Relaxed structures: P63/mmc MgMoN2(0001) on Pnma SrCaSi(101)

8 cells of MgMoN2(0001) on 1 of SrCaSi(101), with [1-100] along [010]; the film is strained by +4.6% and −2.4% in the plane and −0.2% along its normal. The learned potential PET-MAD placed the film on the substrate, for up to three pairs of terminations. DFT then relaxed up to 6 Å on each side of the interface, with the rest of the substrate held and the rest of the film rigid, and the same atoms of each slab alone.

The interface (16 Ca, 40 Mg, 40 Mo, 80 N, 16 Si and 16 Sr atoms), relaxed in r2SCAN+rVV10:
208
Lattice="4.911 0 0 0 12.1643 0 0 0 64" pbc="T T F"
Sr 3.693 10.848 7.279
Si 1.228 0.926 7.728
Sr 1.224 3.997 7.786
Ca 3.678 7.076 8.112
Si 1.222 8.576 8.67
Ca 3.686 1.682 9.093
Ca 1.232 11.294 10.004
Si 3.681 4.636 10.066
Ca 1.227 6.301 10.715
Sr 3.685 8.873 11.292
Sr 1.23 2.485 11.519
Si 3.685 12.09 11.614
Sr 3.683 5.219 13.426
Si 1.228 7.813 13.443
Sr 1.228 11.072 13.685
Ca 3.683 1.493 14.152
Si 1.228 3.177 14.724
Ca 3.683 8.585 15.046
Ca 1.228 5.994 15.936
Si 3.683 11.402 16.258
Ca 1.228 0.922 16.831
Sr 3.683 3.507 17.298
Si 3.683 6.766 17.539
Sr 1.228 9.36 17.556
Si 1.228 2.465 19.481
Sr 3.683 12.035 19.464
Sr 1.228 5.723 19.722
Ca 3.683 8.309 20.189
Si 1.228 9.993 20.762
Ca 3.683 3.236 21.084
Ca 1.228 0.646 21.974
Si 3.683 6.053 22.296
Ca 1.228 7.737 22.868
Sr 3.683 10.323 23.335
Si 3.683 1.417 23.577
Sr 1.228 4.011 23.594
Si 1.228 9.585 25.326
Sr 3.673 6.573 25.451
Sr 1.224 0.733 25.817
Si 1.216 4.724 26.664
Ca 3.684 10.241 26.944
Ca 3.673 3.244 27.028
Ca 1.209 7.594 27.428
Si 3.669 0.685 28.505
Si 3.659 7.975 28.803
Sr 1.261 10.473 29.873
Sr 1.26 5.33 29.969
Ca 1.226 1.726 30.256
Mg 3.683 3.326 30.843
Mg 3.688 0.209 30.947
Mg 3.718 6.601 30.968
Mg 3.714 9.264 30.995
N 0.469 0.271 32.023
N 2.89 1.815 32.011
N 0.458 3.356 31.962
N 2.922 4.91 31.966
N 2.893 10.877 32.034
N 0.438 6.408 32.117
N 0.447 9.424 32.126
N 2.881 7.914 32.196
Mo 2.071 0.292 33.3
Mo 4.548 1.822 33.292
Mo 2.072 3.348 33.263
Mo 4.548 4.865 33.304
Mo 2.066 6.389 33.34
Mo 4.553 10.937 33.346
Mo 4.553 7.906 33.416
Mo 2.068 9.419 33.364
N 0.452 0.32 34.595
N 2.897 1.831 34.572
N 0.453 3.335 34.568
N 2.897 4.841 34.581
N 0.451 6.356 34.643
N 2.898 10.964 34.614
N 2.893 7.897 34.674
N 0.452 9.443 34.661
Mg 3.714 0.308 35.939
Mg 1.263 1.827 35.935
Mg 3.713 3.343 35.927
Mg 1.263 4.857 35.943
Mg 3.711 6.376 35.956
Mg 1.261 7.902 35.976
Mg 3.711 9.429 35.965
Mg 1.263 10.953 35.959
N 2.072 0.302 37.283
N 4.527 1.823 37.283
N 2.072 3.344 37.283
N 4.527 4.864 37.283
N 2.072 6.385 37.283
N 4.527 7.905 37.283
N 2.072 9.426 37.283
N 4.527 10.946 37.283
Mo 0.438 0.303 38.572
Mo 2.893 1.823 38.572
Mo 0.438 3.344 38.572
Mo 2.893 4.864 38.572
Mo 0.438 6.385 38.572
Mo 2.893 7.905 38.572
Mo 0.438 9.426 38.572
Mo 2.893 10.946 38.572
N 2.071 0.301 39.861
N 4.526 1.822 39.861
N 2.071 3.342 39.861
N 4.526 4.863 39.861
N 2.071 6.383 39.861
N 4.526 7.904 39.861
N 2.071 9.424 39.861
N 4.526 10.945 39.861
Mg 3.715 0.302 41.193
Mg 1.259 1.823 41.193
Mg 3.715 3.343 41.193
Mg 1.259 4.864 41.193
Mg 3.715 6.384 41.193
Mg 1.259 7.905 41.193
Mg 3.715 9.425 41.193
Mg 1.259 10.946 41.193
N 0.448 0.302 42.528
N 2.904 1.823 42.528
N 0.448 3.344 42.528
N 2.904 4.864 42.528
N 0.448 6.385 42.528
N 2.904 7.905 42.528
N 0.448 9.426 42.528
N 2.904 10.946 42.528
Mo 2.083 0.302 43.815
Mo 4.539 1.822 43.815
Mo 2.083 3.343 43.815
Mo 4.539 4.863 43.815
Mo 2.083 6.384 43.815
Mo 4.539 7.904 43.815
Mo 2.083 9.425 43.815
Mo 4.539 10.945 43.815
N 0.451 0.301 45.103
N 2.906 1.822 45.103
N 0.451 3.342 45.103
N 2.906 4.863 45.103
N 0.451 6.383 45.103
N 2.906 7.904 45.103
N 0.451 9.425 45.103
N 2.906 10.945 45.103
Mg 3.717 0.302 46.438
Mg 1.261 1.823 46.438
Mg 3.717 3.343 46.438
Mg 1.261 4.864 46.438
Mg 3.717 6.384 46.438
Mg 1.261 7.905 46.438
Mg 3.717 9.425 46.438
Mg 1.261 10.946 46.438
N 2.072 0.302 47.77
N 4.527 1.823 47.77
N 2.072 3.344 47.77
N 4.527 4.864 47.77
N 2.072 6.385 47.77
N 4.527 7.905 47.77
N 2.072 9.426 47.77
N 4.527 10.946 47.77
Mo 0.438 0.303 49.059
Mo 2.893 1.823 49.059
Mo 0.438 3.344 49.059
Mo 2.893 4.864 49.059
Mo 0.438 6.385 49.059
Mo 2.893 7.905 49.059
Mo 0.438 9.426 49.059
Mo 2.893 10.946 49.059
N 2.071 0.301 50.348
N 4.526 1.822 50.348
N 2.071 3.342 50.348
N 4.526 4.863 50.348
N 2.071 6.383 50.348
N 4.526 7.904 50.348
N 2.071 9.424 50.348
N 4.526 10.945 50.348
Mg 3.718 0.303 51.685
Mg 1.257 1.824 51.69
Mg 3.718 3.345 51.685
Mg 1.257 4.865 51.69
Mg 3.718 6.386 51.685
Mg 1.257 7.906 51.69
Mg 3.718 9.427 51.685
Mg 1.257 10.947 51.69
N 0.444 0.301 53.02
N 2.92 1.822 52.982
N 0.444 3.342 53.02
N 2.92 4.863 52.982
N 0.444 6.383 53.02
N 2.92 7.904 52.982
N 0.444 9.425 53.02
N 2.92 10.945 52.982
Mo 2.105 0.297 54.267
Mo 4.528 1.819 54.314
Mo 2.105 3.338 54.267
Mo 4.528 4.86 54.314
Mo 2.105 6.38 54.267
Mo 4.528 7.902 54.314
Mo 2.105 9.421 54.267
Mo 4.528 10.943 54.314
N 2.894 1.819 55.493
N 2.894 4.86 55.493
N 2.894 7.902 55.493
N 2.894 10.943 55.493
N 0.47 0.299 55.566
N 0.47 3.34 55.566
N 0.47 6.381 55.566
N 0.47 9.422 55.566
Mg 1.274 1.822 56.733
Mg 1.274 4.863 56.733
Mg 1.274 7.904 56.733
Mg 1.274 10.945 56.733

The strained slab of P63/mmc MgMoN2(0001) alone (40 Mg, 40 Mo and 80 N atoms), relaxed in r2SCAN+rVV10:
160
Lattice="4.911 0 0 0 12.1643 0 0 0 40.32" pbc="T T F"
Mg 3.698 0.33 7.281
Mg 3.698 3.371 7.281
Mg 3.698 6.412 7.281
Mg 3.698 9.453 7.281
N 2.913 1.85 8.397
N 2.913 4.891 8.397
N 2.913 7.932 8.397
N 2.913 10.973 8.397
N 0.407 0.33 8.473
N 0.407 3.371 8.473
N 0.407 6.412 8.473
N 0.407 9.453 8.473
Mo 2.047 0.33 9.641
Mo 2.047 3.371 9.641
Mo 2.047 6.412 9.641
Mo 2.047 9.453 9.641
Mo 4.538 1.85 9.696
Mo 4.538 4.891 9.696
Mo 4.538 7.932 9.696
Mo 4.538 10.973 9.696
N 2.875 1.85 10.943
N 2.875 4.891 10.943
N 2.875 7.932 10.943
N 2.875 10.973 10.943
N 0.444 0.33 10.975
N 0.444 3.371 10.975
N 0.444 6.412 10.975
N 0.444 9.453 10.975
Mg 3.693 0.33 12.281
Mg 1.247 1.85 12.292
Mg 3.693 3.371 12.281
Mg 1.247 4.891 12.292
Mg 3.693 6.412 12.281
Mg 1.247 7.932 12.292
Mg 3.693 9.453 12.281
Mg 1.247 10.973 12.292
N 2.056 0.33 13.628
N 4.511 1.85 13.628
N 2.056 3.371 13.628
N 4.511 4.891 13.628
N 2.056 6.412 13.628
N 4.511 7.932 13.628
N 2.056 9.453 13.628
N 4.511 10.973 13.628
Mo 0.422 0.33 14.917
Mo 2.877 1.85 14.917
Mo 0.422 3.371 14.917
Mo 2.877 4.891 14.917
Mo 0.422 6.412 14.917
Mo 2.877 7.932 14.917
Mo 0.422 9.453 14.917
Mo 2.877 10.974 14.917
N 2.055 0.328 16.205
N 4.511 1.849 16.205
N 2.055 3.369 16.205
N 4.511 4.89 16.205
N 2.055 6.41 16.205
N 4.511 7.931 16.205
N 2.055 9.452 16.205
N 4.511 10.972 16.205
Mg 3.699 0.329 17.538
Mg 1.244 1.85 17.538
Mg 3.699 3.37 17.538
Mg 1.244 4.891 17.538
Mg 3.699 6.411 17.538
Mg 1.244 7.932 17.538
Mg 3.699 9.452 17.538
Mg 1.244 10.973 17.538
N 0.433 0.33 18.872
N 2.888 1.85 18.872
N 0.433 3.371 18.872
N 2.888 4.891 18.872
N 0.433 6.412 18.872
N 2.888 7.932 18.872
N 0.433 9.453 18.872
N 2.888 10.973 18.872
Mo 2.068 0.329 20.16
Mo 4.523 1.849 20.16
Mo 2.068 3.37 20.16
Mo 4.523 4.89 20.16
Mo 2.068 6.411 20.16
Mo 4.523 7.931 20.16
Mo 2.068 9.452 20.16
Mo 4.523 10.972 20.16
N 0.435 0.328 21.448
N 2.89 1.849 21.448
N 0.435 3.369 21.448
N 2.89 4.89 21.448
N 0.435 6.411 21.448
N 2.89 7.931 21.448
N 0.435 9.452 21.448
N 2.89 10.972 21.448
Mg 3.701 0.329 22.782
Mg 1.246 1.85 22.782
Mg 3.701 3.37 22.782
Mg 1.246 4.891 22.782
Mg 3.701 6.411 22.782
Mg 1.246 7.932 22.782
Mg 3.701 9.452 22.782
Mg 1.246 10.973 22.782
N 2.056 0.33 24.115
N 4.511 1.85 24.115
N 2.056 3.371 24.115
N 4.511 4.891 24.115
N 2.056 6.412 24.115
N 4.511 7.932 24.115
N 2.056 9.453 24.115
N 4.511 10.973 24.115
Mo 0.422 0.33 25.404
Mo 2.877 1.85 25.404
Mo 0.422 3.371 25.404
Mo 2.877 4.891 25.404
Mo 0.422 6.412 25.404
Mo 2.877 7.932 25.404
Mo 0.422 9.453 25.404
Mo 2.877 10.974 25.404
N 2.055 0.328 26.692
N 4.511 1.849 26.692
N 2.055 3.369 26.692
N 4.511 4.89 26.692
N 2.055 6.41 26.692
N 4.511 7.931 26.692
N 2.055 9.452 26.692
N 4.511 10.972 26.692
Mg 3.703 0.331 28.029
Mg 1.241 1.851 28.035
Mg 3.703 3.372 28.029
Mg 1.241 4.892 28.035
Mg 3.703 6.413 28.029
Mg 1.241 7.933 28.035
Mg 3.703 9.454 28.029
Mg 1.241 10.974 28.035
N 2.904 1.849 29.327
N 2.904 4.89 29.327
N 2.904 7.931 29.327
N 2.904 10.972 29.327
N 0.428 0.329 29.364
N 0.428 3.369 29.364
N 0.428 6.411 29.364
N 0.428 9.452 29.364
Mo 2.089 0.324 30.611
Mo 2.089 3.366 30.611
Mo 2.089 6.407 30.611
Mo 2.089 9.448 30.611
Mo 4.513 1.846 30.659
Mo 4.513 4.888 30.659
Mo 4.513 7.929 30.659
Mo 4.513 10.97 30.659
N 2.879 1.847 31.838
N 2.879 4.888 31.838
N 2.879 7.929 31.838
N 2.879 10.97 31.838
N 0.454 0.326 31.911
N 0.454 3.367 31.911
N 0.454 6.409 31.911
N 0.454 9.45 31.911
Mg 1.258 1.849 33.077
Mg 1.258 4.89 33.077
Mg 1.258 7.931 33.077
Mg 1.258 10.972 33.077
